Relaxed structures from a DFT study of the coincidence interface of tetragonal MoSi2(110) with O-terminated α-quartz SiO2(0001)

They can include metastable forms and reference structures, such as a clean host or a free molecule. Learned potentials proposed many of the starting structures, and made any amorphous part.

A periodic cell (Mo47O84Si129), relaxed in r2SCAN with the first 48 atoms held:
260
Lattice="13.5521 0 0 6.7438 11.755 0 -0.3492 -0.0214 22.9423" pbc="T T T"
Si 11.755 2.924 0.214
Si 16.511 5.204 0.899
Si 14.201 8.97 0.928
Si 11.928 5.315 1.021
Si 16.348 10.415 0.983
Si 7.39 2.471 1.092
Si 7.372 5.053 1.14
Si 7.349 10.39 1.106
Si 11.913 10.464 1.122
Si 9.685 6.475 1.169
Si 2.932 2.704 1.314
Mo 16.514 7.814 1.324
Mo 9.684 11.626 1.283
Mo 9.665 3.846 1.389
Mo 14.153 3.912 1.35
Si 14.214 6.468 1.43
Mo 7.365 7.794 1.386
Mo 18.674 11.575 1.368
Mo 14.141 11.664 1.422
Si 5.2 1.276 1.492
Mo 5.162 3.832 1.468
Si 5.188 6.374 1.501
Mo 11.899 7.837 1.461
Si 9.77 9.127 1.51
Si 9.543 1.252 1.565
Si 18.676 9.068 1.609
Si 13.552 1.611 1.753
Si 11.629 4.915 21.046
Si 16.412 6.561 21.291
Si 6.897 3.696 21.406
Si 12.889 10.057 21.369
Si 10.749 0.169 21.506
Si 2.037 1.526 21.527
O 11.441 3.391 21.56
Si 7.869 8.209 21.615
O 2.691 5.187 22.152
O 13.506 8.804 22.188
O 2.252 0.127 22.298
O 11.479 5.898 22.324
O 16.265 7.817 22.269
O 7.321 2.45 22.35
O 6.627 4.956 22.401
O 17.121 10.687 22.513
O 12.354 11.065 22.545
O 7.086 9.258 22.631
O 11.217 1.247 22.662
O 1.825 2.641 22.718
O 8.364 7.029 22.671
Mo 1.804 1.868 3.529
Si 10.808 4.484 3.505
Si 15.314 4.509 3.546
Si 8.556 11.021 3.54
Si 17.553 11.017 3.535
Si 4.035 0.546 3.594
Mo 10.84 1.852 3.63
Si 4.052 3.211 3.613
Si 8.579 3.187 3.559
Si 13.05 3.29 3.576
Si 6.307 4.463 3.575
Mo 8.559 5.809 3.58
Mo 13.073 5.824 3.605
Si 6.316 7.098 3.622
Si 10.822 7.114 3.589
Si 15.355 7.126 3.566
Si 8.519 8.395 3.585
Si 13.061 8.437 3.563
Mo 15.328 9.712 3.646
Si 13.072 11.003 3.551
Si 8.537 0.535 3.654
Si 13.079 0.457 3.713
Mo 6.294 1.872 3.657
Mo 4.04 5.812 3.654
Si 17.536 8.402 3.666
Mo 6.3 9.713 3.657
Mo 10.791 9.727 3.666
Si 5.198 1.216 5.844
Si 2.906 2.521 5.84
Mo 14.213 3.818 5.833
Si 7.454 5.138 5.84
Si 9.672 6.425 5.823
Si 14.188 6.44 5.832
Si 14.209 9.063 5.839
Si 16.444 10.351 5.844
Si 0.683 1.233 5.863
Si 9.727 1.232 5.853
Si 7.448 2.525 5.873
Si 11.95 2.53 5.868
Mo 5.178 3.831 5.87
Mo 9.703 3.829 5.852
Si 2.911 5.143 5.872
Si 11.951 5.138 5.862
Si 5.161 6.434 5.853
Mo 7.431 7.738 5.87
Mo 11.945 7.74 5.86
Mo 16.457 7.741 5.882
Si 5.178 9.052 5.869
Si 9.695 9.06 5.867
Si 7.43 10.342 5.883
Si 11.941 10.356 5.88
Mo 9.66 11.687 5.854
Mo 14.188 11.666 5.881
Mo 18.714 11.669 5.882
Si 4.057 0.531 8.096
Si 8.585 0.559 8.093
Si 13.078 0.562 8.125
Mo 1.794 1.874 8.106
Mo 6.325 1.867 8.105
Mo 10.822 1.875 8.125
Si 4.069 3.178 8.111
Si 6.303 4.467 8.127
Si 15.341 4.47 8.147
Mo 13.097 5.747 8.111
Mo 4.045 5.791 8.112
Mo 8.566 5.759 8.121
Si 6.318 7.081 8.135
Si 10.825 7.071 8.097
Si 15.334 7.097 8.121
Si 8.574 8.381 8.126
Si 13.066 8.397 8.124
Si 17.594 8.398 8.142
Mo 6.307 9.676 8.097
Mo 10.801 9.701 8.092
Mo 15.353 9.702 8.101
Si 8.553 11.001 8.146
Si 17.614 11.015 8.131
Si 8.597 3.178 8.168
Si 13.074 3.159 8.178
Si 10.826 4.443 8.189
Si 13.053 10.989 8.203
Si 0.636 1.232 10.326
Si 5.166 1.157 10.315
Si 2.956 2.451 10.318
Mo 5.181 3.806 10.265
Si 9.724 6.415 10.331
Mo 7.477 7.697 10.339
Mo 11.98 7.666 10.272
Mo 16.457 7.8 10.343
Si 14.214 9.053 10.349
Si 16.465 10.403 10.323
Mo 14.163 11.631 10.29
Mo 18.751 11.687 10.287
Si 9.806 1.23 10.42
Si 7.39 2.458 10.38
Mo 14.304 3.794 10.414
Si 12.043 5.043 10.413
Si 7.477 5.089 10.356
Si 2.984 5.196 10.38
Si 5.14 6.425 10.379
Si 14.202 6.425 10.392
Si 5.239 9.073 10.388
Si 9.779 9.05 10.379
Si 7.385 10.287 10.364
Mo 9.603 11.647 10.357
Mo 9.718 3.82 10.491
Mo 12.077 10.299 11.07
Mo 12.024 2.419 11.396
O 9.749 3.751 12.583
Si 15.397 3.971 12.569
Si 7.468 6.783 12.582
Si 12.317 8.071 12.643
Si 16.581 8.699 12.578
Si 8.818 11.327 12.595
Si 6.02 0.006 12.83
O 3.254 3.284 13.123
O 12.4 1.975 13.223
O 0.682 0.047 13.311
O 5.164 1.339 13.263
O 17.99 8.843 13.423
O 8.498 5.9 13.473
O 6.073 6.711 13.465
O 13.537 7.346 13.494
O 15.559 9.604 13.467
O 9.365 10.231 13.638
O 15.045 5.087 13.684
O 11.098 8.116 13.746
O 7.331 0.054 13.821
Si 9.165 4.459 13.9
Si 4.252 2.391 14.072
Si 13.215 0.954 14.194
Si 5.356 7.873 14.345
Si 14.145 6.2 14.46
Si 10.294 9.268 14.528
Si 15.016 10.69 14.534
O 7.981 3.587 14.65
O 5.282 3.355 14.855
O 12.149 0.034 14.993
O 3.263 1.514 15.007
O 10.35 4.772 14.972
O 6.565 8.737 14.997
O 12.962 5.395 15.203
O 14.16 1.743 15.26
O 11.369 10.237 15.258
O 16.264 11.409 15.25
O 4.357 7.195 15.413
O 15.197 6.93 15.45
O 9.261 8.493 15.488
Si 6.704 3.465 15.65
O 14.051 9.939 15.591
Si 2.032 1.738 16.039
Si 11.577 5.059 15.978
Si 17.655 11.667 16.034
Si 7.766 8.608 16.085
Si 16.571 6.992 16.303
Si 12.607 10.119 16.301
O 6.578 4.811 16.531
O 6.839 2.168 16.629
O 2.222 3.186 16.694
O 10.762 1.296 16.851
O 11.815 3.745 16.908
O 11.24 6.347 16.903
O 7.522 7.271 16.913
O 7.728 9.925 16.997
O 17.937 10.426 17.045
O 2.136 0.556 17.128
O 3.232 5.607 17.092
O 12.595 11.484 17.148
O 12.354 8.797 17.161
O 16.423 8.254 17.301
Si 7.137 5.877 17.595
Si 6.442 1.092 17.778
Si 11.226 2.522 17.794
Si 2.55 4.323 17.784
Si 11.81 7.476 17.904
Si 8.352 11.036 17.97
Si 17.227 9.41 18.099
O 8.487 5.278 18.242
O 14.682 4.764 18.409
O 7.801 0.699 18.583
O 9.925 3.055 18.606
O 5.271 1.676 18.736
O 5.963 6.213 18.651
O 13.095 6.914 18.696
O 12.379 1.963 18.801
O 10.581 7.957 18.848
O 9.577 10.432 18.846
O 3.593 3.747 18.865
O 7.12 11.512 18.88
O 4.818 8.672 18.998
O 16.149 10.275 18.955
Si 9.25 4.351 19.311
Si 14.05 5.845 19.43
Si 15.222 11.426 19.634
Si 13.129 0.862 19.725
Si 4.424 2.657 19.714
Si 5.441 7.332 19.699
Si 10.231 9.251 19.752
O 10.46 5.216 19.965
O 15.27 6.612 20.138
O 8.136 3.923 20.396
O 13.115 5.027 20.449
O 11.611 9.721 20.437
O 14.027 10.743 20.465
O 12.033 -0.01 20.558
O 9.453 0.531 20.621
O 3.343 1.84 20.61
O 5.506 3.414 20.638
O 4.321 6.612 20.59
O 6.758 7.733 20.565
O 0.66 1.595 20.672
O 9.143 8.829 20.877

A periodic cell (Mo47O84Si129), relaxed in r2SCAN with the first 48 atoms held:
260
Lattice="13.5521 0 0 6.7438 11.755 0 -0.3492 -0.0214 22.9423" pbc="T T T"
Si 11.755 2.924 0.214
Si 16.511 5.204 0.899
Si 14.201 8.97 0.928
Si 11.928 5.315 1.021
Si 16.348 10.415 0.983
Si 7.39 2.471 1.092
Si 7.372 5.053 1.14
Si 7.349 10.39 1.106
Si 11.913 10.464 1.122
Si 9.685 6.475 1.169
Si 2.932 2.704 1.314
Mo 16.514 7.814 1.324
Mo 9.684 11.626 1.283
Mo 9.665 3.846 1.389
Mo 14.153 3.912 1.35
Si 14.214 6.468 1.43
Mo 7.365 7.794 1.386
Mo 18.674 11.575 1.368
Mo 14.141 11.664 1.422
Si 5.2 1.276 1.492
Mo 5.162 3.832 1.468
Si 5.188 6.374 1.501
Mo 11.899 7.837 1.461
Si 9.77 9.127 1.51
Si 9.543 1.252 1.565
Si 18.676 9.068 1.609
Si 13.552 1.611 1.753
Si 11.629 4.915 21.046
Si 16.412 6.561 21.291
Si 6.897 3.696 21.406
Si 12.889 10.057 21.369
Si 10.749 0.169 21.506
Si 2.037 1.526 21.527
O 11.441 3.391 21.56
Si 7.869 8.209 21.615
O 2.691 5.187 22.152
O 13.506 8.804 22.188
O 2.252 0.127 22.298
O 11.479 5.898 22.324
O 16.265 7.817 22.269
O 7.321 2.45 22.35
O 6.627 4.956 22.401
O 17.121 10.687 22.513
O 12.354 11.065 22.545
O 7.086 9.258 22.631
O 11.217 1.247 22.662
O 1.825 2.641 22.718
O 8.364 7.029 22.671
Mo 1.798 1.879 3.528
Si 10.804 4.497 3.504
Si 15.308 4.524 3.546
Si 8.55 11.031 3.536
Si 17.546 11.027 3.537
Si 4.028 0.558 3.59
Mo 10.833 1.866 3.636
Si 4.046 3.224 3.613
Si 8.574 3.2 3.56
Si 13.047 3.302 3.576
Si 6.301 4.476 3.574
Mo 8.554 5.821 3.583
Mo 13.072 5.836 3.61
Si 6.306 7.108 3.622
Si 10.82 7.124 3.589
Si 15.351 7.14 3.569
Si 8.51 8.405 3.584
Si 13.058 8.447 3.563
Si 13.069 11.015 3.553
Si 8.531 0.546 3.657
Si 13.069 0.467 3.716
Mo 6.287 1.888 3.657
Mo 4.033 5.825 3.66
Si 17.529 8.413 3.669
Mo 6.292 9.723 3.659
Mo 10.786 9.74 3.664
Mo 15.324 9.722 3.656
Si 5.19 1.242 5.837
Si 2.893 2.544 5.834
Mo 14.204 3.842 5.84
Si 7.443 5.165 5.84
Si 9.662 6.448 5.825
Si 14.18 6.461 5.836
Si 9.684 9.079 5.844
Si 14.201 9.088 5.845
Si 0.672 1.255 5.857
Si 9.718 1.253 5.857
Si 7.437 2.549 5.871
Si 11.941 2.553 5.867
Mo 5.167 3.855 5.871
Mo 9.694 3.854 5.861
Si 2.905 5.169 5.89
Si 11.946 5.162 5.863
Si 5.146 6.453 5.868
Mo 7.418 7.76 5.873
Mo 11.936 7.764 5.869
Mo 16.443 7.764 5.901
Si 5.164 9.071 5.874
Si 7.416 10.364 5.874
Si 11.931 10.378 5.872
Si 16.428 10.374 5.859
Mo 9.651 11.707 5.851
Mo 14.182 11.691 5.883
Mo 18.7 11.686 5.888
Si 4.042 0.576 8.081
Si 8.575 0.602 8.122
Si 13.059 0.59 8.121
Mo 1.78 1.902 8.099
Mo 6.311 1.887 8.11
Mo 10.822 1.914 8.12
Si 4.052 3.207 8.092
Si 6.294 4.512 8.116
Mo 4.034 5.824 8.145
Mo 8.557 5.804 8.125
Mo 13.082 5.792 8.133
Si 10.816 7.1 8.099
Si 15.329 7.138 8.144
Si 8.544 8.411 8.08
Si 13.068 8.421 8.126
Mo 6.298 9.706 8.093
Mo 10.794 9.72 8.111
Mo 15.316 9.753 8.145
Si 8.531 11.035 8.124
Si 8.592 3.206 8.157
Si 13.068 3.194 8.172
Si 10.817 4.48 8.191
Si 15.334 4.505 8.163
Si 6.253 7.09 8.188
Si 17.579 8.424 8.154
Si 13.055 11.048 8.156
Si 17.584 11.048 8.15
Mo 5.186 3.912 10.245
Si 0.628 1.256 10.317
Si 5.131 1.302 10.316
Si 2.953 2.475 10.29
Mo 7.436 7.733 10.336
Mo 11.955 7.744 10.306
Mo 9.597 11.674 10.298
Mo 18.731 11.724 10.286
Si 9.802 1.277 10.404
Si 7.378 2.555 10.371
Mo 14.317 3.819 10.431
Si 7.438 5.096 10.376
Si 12.036 5.056 10.411
Si 9.693 6.435 10.351
Si 14.195 6.471 10.371
Mo 16.461 7.84 10.386
Si 5.211 9.119 10.383
Si 9.733 9.052 10.362
Si 14.173 9.134 10.405
Si 7.365 10.337 10.359
Si 11.848 10.378 10.412
Si 16.405 10.47 10.388
Mo 14.118 11.741 10.36
Mo 9.711 3.858 10.465
Si 2.978 5.251 10.453
Mo 5.216 6.471 10.976
Mo 12.023 2.436 11.389
Si 7.463 6.741 12.545
Si 8.892 11.29 12.544
Si 6.676 0.515 12.587
O 9.764 3.782 12.596
Si 15.483 3.864 12.567
Si 12.244 7.541 12.63
Si 16.542 8.753 12.596
O 5.307 1.247 13.145
O 3.323 3.112 13.057
O 12.468 1.888 13.193
O 5.883 6.733 13.229
O 13.527 6.934 13.427
O 9.534 10.095 13.431
O 7.524 11.678 13.361
O 17.904 8.909 13.527
O 15.448 9.577 13.482
O 8.363 5.856 13.56
O 15.153 4.832 13.829
O 11.221 7.997 13.808
Si 9.177 4.451 13.919
O 7.483 0.167 13.955
Si 4.374 2.281 13.994
Si 13.319 0.911 14.175
Si 5.305 7.856 14.301
Si 14.216 5.96 14.521
Si 10.371 9.205 14.469
Si 15.081 10.697 14.594
O 8.072 3.523 14.717
O 5.393 3.277 14.752
O 10.388 4.828 14.946
O 6.616 8.59 14.905
O 3.424 1.437 15.002
O 12.289 0.036 15.073
O 14.308 1.763 15.151
O 11.441 10.192 15.171
O 16.418 11.3 15.233
O 13.038 5.23 15.332
O 15.226 6.862 15.411
O 4.387 7.106 15.386
O 9.289 8.514 15.435
Si 6.746 3.424 15.651
O 14.102 9.997 15.666
Si 2.147 1.683 15.986
Si 11.58 5.024 16.014
Si 7.793 8.55 16.037
Si 17.762 11.625 16.063
Si 16.593 6.943 16.282
Si 12.614 10.127 16.29
O 6.562 4.784 16.504
O 6.835 2.148 16.652
O 2.32 3.104 16.71
O 10.765 1.239 16.879
O 11.266 6.35 16.888
O 7.59 7.208 16.868
O 2.153 0.458 17.034
O 11.727 3.714 16.952
O 7.686 9.857 16.963
O 3.237 5.57 17.088
O 18.027 10.387 17.08
O 12.521 11.488 17.138
O 16.464 8.235 17.242
O 12.352 8.806 17.15
Si 7.155 5.837 17.571
Si 6.423 1.064 17.786
Si 11.195 2.469 17.833
Si 2.573 4.276 17.785
Si 11.841 7.472 17.895
Si 8.338 10.98 17.918
Si 17.25 9.375 18.089
O 8.498 5.208 18.205
O 14.696 4.712 18.4
O 7.791 0.639 18.557
O 5.995 6.205 18.634
O 13.146 6.898 18.647
O 9.897 2.98 18.659
O 5.277 1.659 18.761
O 12.375 1.939 18.816
O 9.558 10.371 18.799
O 7.128 11.506 18.834
O 3.614 3.747 18.886
O 10.625 7.928 18.866
O 16.152 10.238 18.921
O 4.813 8.629 19.006
Si 9.252 4.317 19.314
Si 14.069 5.818 19.409
Si 15.231 11.387 19.616
Si 13.139 0.832 19.719
Si 4.432 2.647 19.73
Si 5.452 7.298 19.703
Si 10.238 9.233 19.743
O 10.463 5.192 19.95
O 15.288 6.589 20.118
O 8.13 3.935 20.401
O 13.11 5.035 20.433
O 11.606 9.739 20.431
O 14.041 10.718 20.463
O 9.465 0.504 20.591
O 3.347 1.833 20.616
O 5.507 3.413 20.646
O 4.33 6.585 20.594
O 6.764 7.718 20.566
O 18.789 11.725 20.567
O 0.671 1.573 20.658
O 9.145 8.818 20.867

A periodic cell (Mo47O84Si129), relaxed in r2SCAN with the first 48 atoms held:
260
Lattice="13.5521 0 0 6.7438 11.755 0 -0.3492 -0.0214 22.9423" pbc="T T T"
Si 11.755 2.924 0.214
Si 16.511 5.204 0.899
Si 14.201 8.97 0.928
Si 11.928 5.315 1.021
Si 16.348 10.415 0.983
Si 7.39 2.471 1.092
Si 7.372 5.053 1.14
Si 7.349 10.39 1.106
Si 11.913 10.464 1.122
Si 9.685 6.475 1.169
Si 2.932 2.704 1.314
Mo 16.514 7.814 1.324
Mo 9.684 11.626 1.283
Mo 9.665 3.846 1.389
Mo 14.153 3.912 1.35
Si 14.214 6.468 1.43
Mo 7.365 7.794 1.386
Mo 18.674 11.575 1.368
Mo 14.141 11.664 1.422
Si 5.2 1.276 1.492
Mo 5.162 3.832 1.468
Si 5.188 6.374 1.501
Mo 11.899 7.837 1.461
Si 9.77 9.127 1.51
Si 9.543 1.252 1.565
Si 18.676 9.068 1.609
Si 13.552 1.611 1.753
Si 11.629 4.915 21.046
Si 16.412 6.561 21.291
Si 6.897 3.696 21.406
Si 12.889 10.057 21.369
Si 10.749 0.169 21.506
Si 2.037 1.526 21.527
O 11.441 3.391 21.56
Si 7.869 8.209 21.615
O 2.691 5.187 22.152
O 13.506 8.804 22.188
O 2.252 0.127 22.298
O 11.479 5.898 22.324
O 16.265 7.817 22.269
O 7.321 2.45 22.35
O 6.627 4.956 22.401
O 17.121 10.687 22.513
O 12.354 11.065 22.545
O 7.086 9.258 22.631
O 11.217 1.247 22.662
O 1.825 2.641 22.718
O 8.364 7.029 22.671
Mo 1.795 1.875 3.532
Si 10.799 4.494 3.504
Si 15.303 4.52 3.542
Si 8.545 11.028 3.535
Si 13.063 11.012 3.548
Si 17.542 11.025 3.53
Si 4.023 0.554 3.59
Mo 10.827 1.863 3.637
Si 4.044 3.22 3.612
Si 8.569 3.196 3.557
Si 13.042 3.299 3.572
Si 6.297 4.473 3.575
Mo 8.549 5.817 3.588
Mo 13.067 5.832 3.609
Si 6.306 7.106 3.623
Si 10.814 7.121 3.586
Si 15.348 7.136 3.565
Si 8.507 8.401 3.582
Si 13.051 8.443 3.557
Mo 15.318 9.72 3.65
Si 8.526 0.544 3.655
Si 13.065 0.464 3.713
Mo 6.284 1.881 3.662
Mo 4.03 5.823 3.662
Si 17.526 8.411 3.665
Mo 6.288 9.72 3.663
Mo 10.78 9.736 3.668
Si 5.185 1.236 5.836
Si 2.887 2.536 5.834
Mo 14.196 3.838 5.843
Si 7.437 5.155 5.841
Si 9.654 6.442 5.828
Si 14.168 6.456 5.826
Si 9.671 9.072 5.846
Si 14.192 9.076 5.817
Si 16.424 10.368 5.847
Si 9.709 1.25 5.853
Si 0.667 1.251 5.854
Si 7.428 2.545 5.875
Si 11.93 2.548 5.867
Mo 5.161 3.847 5.878
Mo 9.686 3.848 5.861
Si 2.895 5.159 5.872
Si 11.935 5.156 5.853
Si 5.143 6.447 5.858
Mo 7.411 7.754 5.882
Mo 11.924 7.757 5.869
Mo 16.436 7.764 5.903
Si 5.157 9.068 5.871
Si 7.408 10.357 5.882
Si 11.919 10.372 5.873
Mo 9.645 11.7 5.858
Mo 14.179 11.679 5.894
Mo 18.694 11.681 5.884
Si 4.026 0.564 8.075
Si 8.574 0.61 8.132
Si 13.054 0.592 8.109
Mo 1.763 1.892 8.11
Mo 6.305 1.881 8.125
Mo 10.804 1.918 8.119
Si 4.045 3.203 8.105
Si 6.284 4.493 8.133
Mo 4.014 5.811 8.127
Mo 8.544 5.789 8.141
Mo 13.067 5.79 8.13
Si 6.288 7.1 8.148
Si 10.8 7.1 8.097
Si 15.31 7.105 8.114
Si 8.535 8.395 8.132
Si 13.051 8.416 8.11
Mo 6.283 9.697 8.105
Mo 10.785 9.716 8.114
Mo 15.302 9.743 8.14
Si 8.521 11.019 8.128
Si 13.031 11.038 8.14
Si 17.592 11.059 8.124
Si 8.579 3.205 8.163
Si 13.057 3.19 8.169
Si 10.804 4.479 8.182
Si 15.308 4.489 8.152
Si 17.576 8.421 8.166
Si 0.6 1.226 10.333
Si 5.102 1.262 10.283
Si 2.917 2.446 10.302
Mo 5.141 3.839 10.258
Mo 11.963 7.748 10.314
Mo 9.587 11.661 10.305
Mo 18.689 11.725 10.27
Si 7.366 2.564 10.39
Mo 14.281 3.795 10.441
Mo 9.717 3.851 10.448
Si 7.446 5.107 10.389
Si 12.018 5.068 10.398
Si 2.964 5.179 10.387
Si 5.107 6.448 10.401
Si 9.699 6.431 10.351
Si 14.188 6.446 10.362
Mo 7.434 7.727 10.358
Mo 16.415 7.789 10.373
Si 9.71 9.024 10.39
Si 5.233 9.119 10.447
Si 14.127 9.103 10.445
Si 7.368 10.33 10.371
Si 11.82 10.365 10.411
Mo 16.423 10.368 10.404
Mo 14.113 11.724 10.39
Si 9.773 1.271 10.45
Mo 12.035 2.463 11.416
Si 15.53 3.886 12.54
Si 6.675 0.524 12.612
O 9.892 3.705 12.59
Si 7.539 6.756 12.577
Si 12.252 7.526 12.644
Si 16.619 8.654 12.638
Si 8.902 11.299 12.559
O 3.414 3.175 13.01
O 5.33 1.266 13.18
O 12.495 1.935 13.23
O 8.618 5.883 13.434
O 13.536 6.922 13.44
O 7.548 11.72 13.373
O 6.172 6.655 13.502
O 18.01 8.745 13.505
O 15.57 9.572 13.5
O 9.551 10.118 13.456
O 15.2 4.842 13.807
O 11.251 8.024 13.818
O 7.533 0.153 13.936
Si 9.302 4.449 13.881
Si 4.41 2.335 14.003
Si 13.335 0.942 14.195
Si 5.428 7.795 14.386
Si 14.277 5.968 14.522
Si 10.386 9.216 14.485
Si 15.133 10.686 14.591
O 5.449 3.318 14.748
O 8.127 3.594 14.677
O 10.503 4.798 14.929
O 3.431 1.514 14.998
O 6.61 8.706 15.019
O 12.302 0.052 15.075
O 14.318 1.772 15.197
O 11.445 10.204 15.198
O 16.431 11.312 15.282
O 13.134 5.233 15.378
O 15.306 6.879 15.377
O 9.304 8.503 15.434
O 4.472 7.085 15.471
Si 6.811 3.496 15.631
O 14.115 9.974 15.619
Si 2.17 1.752 16.006
Si 11.656 5.051 16.026
Si 7.829 8.617 16.086
Si 17.788 11.663 16.082
Si 16.64 6.982 16.303
Si 12.649 10.158 16.283
O 6.623 4.871 16.459
O 6.902 2.237 16.663
O 2.34 3.2 16.673
O 11.318 6.414 16.838
O 10.797 1.304 16.854
O 11.77 3.778 17.016
O 7.619 7.3 16.96
O 7.801 9.955 16.962
O 2.224 0.571 17.106
O 18.061 10.458 17.135
O 12.595 11.559 17.065
O 3.23 5.648 17.18
O 16.478 8.312 17.206
O 12.399 8.872 17.202
Si 7.178 5.89 17.579
Si 6.462 1.125 17.765
Si 11.212 2.509 17.844
Si 2.571 4.32 17.806
Si 11.858 7.516 17.889
Si 8.402 11.067 17.951
Si 17.264 9.417 18.098
O 8.508 5.233 18.212
O 14.68 4.718 18.412
O 7.804 0.676 18.567
O 5.995 6.207 18.634
O 5.285 1.688 18.728
O 9.898 2.998 18.657
O 13.133 6.914 18.666
O 12.373 1.956 18.835
O 10.61 7.962 18.828
O 9.601 10.443 18.847
O 7.154 11.546 18.842
O 3.601 3.751 18.897
O 16.152 10.261 18.933
O 4.808 8.635 19.009
Si 9.251 4.331 19.316
Si 14.061 5.83 19.418
Si 15.227 11.409 19.623
Si 13.138 0.847 19.73
Si 4.431 2.647 19.723
Si 5.449 7.302 19.702
Si 10.24 9.247 19.744
O 10.464 5.203 19.954
O 15.286 6.598 20.121
O 8.128 3.941 20.398
O 13.111 5.039 20.443
O 11.612 9.715 20.441
O 14.031 10.733 20.458
O 9.461 0.518 20.605
O 3.346 1.823 20.606
O 5.506 3.404 20.648
O 4.328 6.584 20.592
O 6.758 7.718 20.571
O 18.787 11.725 20.563
O 0.66 1.588 20.679
O 9.14 8.815 20.854
